Relaxed crystal structures

ThAl2 (Fd-3m), relaxed in r2SCAN:
{"group": "Fd-3m", "origin": 2, "cell": {"a": 8.036}, "sites": [["Th", "8a", 0.125, 0.125, 0.125], ["Al", "16d", 0.5, 0.5, 0.5]]}

ThIrAl (P-62m), relaxed in r2SCAN:
{"group": "P-62m", "cell": {"a": 7.183, "c": 4.159}, "sites": [["Th", "3g", 0.5795, 0, 0.5], ["Al", "3f", 0.2267, 0, 0], ["Ir", "2c", "1/3", "2/3", 0], ["Ir", "1b", 0, 0, 0.5]]}

ThRuAl2 (Cmcm), relaxed in PBE:
{"group": "Cmcm", "cell": {"a": 4.246, "b": 9.866, "c": 7.534}, "sites": [["Th", "4c", 0, 0.4366, 0.25], ["Ru", "4c", 0, 0.7071, 0.25], ["Al", "8f", 0, 0.1545, 0.0535]]}

ThAl2C (P63/mmc), relaxed in PBE:
{"group": "P6_3/mmc", "cell": {"a": 4.417, "c": 9.127}, "sites": [["Th", "2b", 0, 0, 0.25], ["C", "2c", "1/3", "2/3", 0.25], ["Al", "4f", "1/3", "2/3", 0.0344]]}

ThIrAl2Si (I4mm), relaxed in r2SCAN:
{"group": "I4mm", "cell": {"a": 4.215, "c": 10.612}, "sites": [["Th", "2a", 0, 0, 0], ["Al", "4b", 0, 0.5, 0.2626], ["Si", "2a", 0, 0, 0.4245], ["Ir", "2a", 0, 0, 0.645]]}

ThOsAl2Si (I4mm), relaxed in r2SCAN:
{"group": "I4mm", "cell": {"a": 4.178, "c": 10.823}, "sites": [["Th", "2a", 0, 0, 0], ["Al", "4b", 0, 0.5, 0.2625], ["Si", "2a", 0, 0, 0.4222], ["Os", "2a", 0, 0, 0.6407]]}

ThOsAl2P (I4mm), relaxed in r2SCAN:
{"group": "I4mm", "cell": {"a": 4.195, "c": 10.672}, "sites": [["Th", "2a", 0, 0, 0], ["Al", "4b", 0, 0.5, 0.263], ["P", "2a", 0, 0, 0.435], ["Os", "2a", 0, 0, 0.6488]]}

ThCoAl2Si (I4mm), relaxed in r2SCAN:
{"group": "I4mm", "cell": {"a": 4.134, "c": 10.343}, "sites": [["Th", "2a", 0, 0, 0], ["Al", "4b", 0, 0.5, 0.2539], ["Si", "2a", 0, 0, 0.4276], ["Co", "2a", 0, 0, 0.6421]]}

ThNiAl2Si (I4mm), relaxed in r2SCAN:
{"group": "I4mm", "cell": {"a": 4.161, "c": 10.212}, "sites": [["Th", "2a", 0, 0, 0], ["Al", "4b", 0, 0.5, 0.2537], ["Si", "2a", 0, 0, 0.4204], ["Ni", "2a", 0, 0, 0.6406]]}

Th2Al3C4 (P3m1), relaxed in PBE:
{"group": "P3m1", "cell": {"a": 3.553, "c": 12.147}, "sites": [["C", "1c", "2/3", "1/3", 0], ["Th", "1a", 0, 0, 0.1269], ["C", "1b", "1/3", "2/3", 0.2863], ["Al", "1c", "2/3", "1/3", 0.3306], ["Al", "1b", "1/3", "2/3", 0.4769], ["C", "1c", "2/3", "1/3", 0.4979], ["Al", "1c", "2/3", "1/3", 0.6625], ["C", "1a", 0, 0, 0.7312], ["Th", "1b", "1/3", "2/3", 0.8676]]}

ThIr2Al2 (P4/nmm), relaxed in r2SCAN:
{"group": "P4/nmm", "origin": 2, "cell": {"a": 4.246, "c": 10.235}, "sites": [["Th", "2c", 0.25, 0.25, 0.2559], ["Al", "2a", 0.75, 0.25, 0], ["Ir", "2c", 0.25, 0.25, 0.8621], ["Ir", "2b", 0.75, 0.25, 0.5], ["Al", "2c", 0.25, 0.25, 0.6214]]}

ThPt2Al2 (P4/nmm), relaxed in r2SCAN:
{"group": "P4/nmm", "origin": 2, "cell": {"a": 4.28, "c": 10.367}, "sites": [["Th", "2c", 0.25, 0.25, 0.2504], ["Al", "2a", 0.75, 0.25, 0], ["Pt", "2c", 0.25, 0.25, 0.8659], ["Pt", "2b", 0.75, 0.25, 0.5], ["Al", "2c", 0.25, 0.25, 0.6273]]}

ThCoAl2Ge (I4mm), relaxed in r2SCAN:
{"group": "I4mm", "cell": {"a": 4.168, "c": 10.454}, "sites": [["Th", "2a", 0, 0, 0], ["Al", "4b", 0, 0.5, 0.2512], ["Ge", "2a", 0, 0, 0.4274], ["Co", "2a", 0, 0, 0.6472]]}

ThCoAl2P (I4mm), relaxed in r2SCAN:
{"group": "I4mm", "cell": {"a": 4.123, "c": 10.209}, "sites": [["Th", "2a", 0, 0, 0], ["Al", "4b", 0, 0.5, 0.2555], ["P", "2a", 0, 0, 0.4402], ["Co", "2a", 0, 0, 0.6519]]}

ThNiAl3 (I4mm), relaxed in r2SCAN:
{"group": "I4mm", "cell": {"a": 4.23, "c": 10.33}, "sites": [["Th", "2a", 0, 0, 0], ["Al", "4b", 0, 0.5, 0.2487], ["Al", "2a", 0, 0, 0.4149], ["Ni", "2a", 0, 0, 0.6403]]}
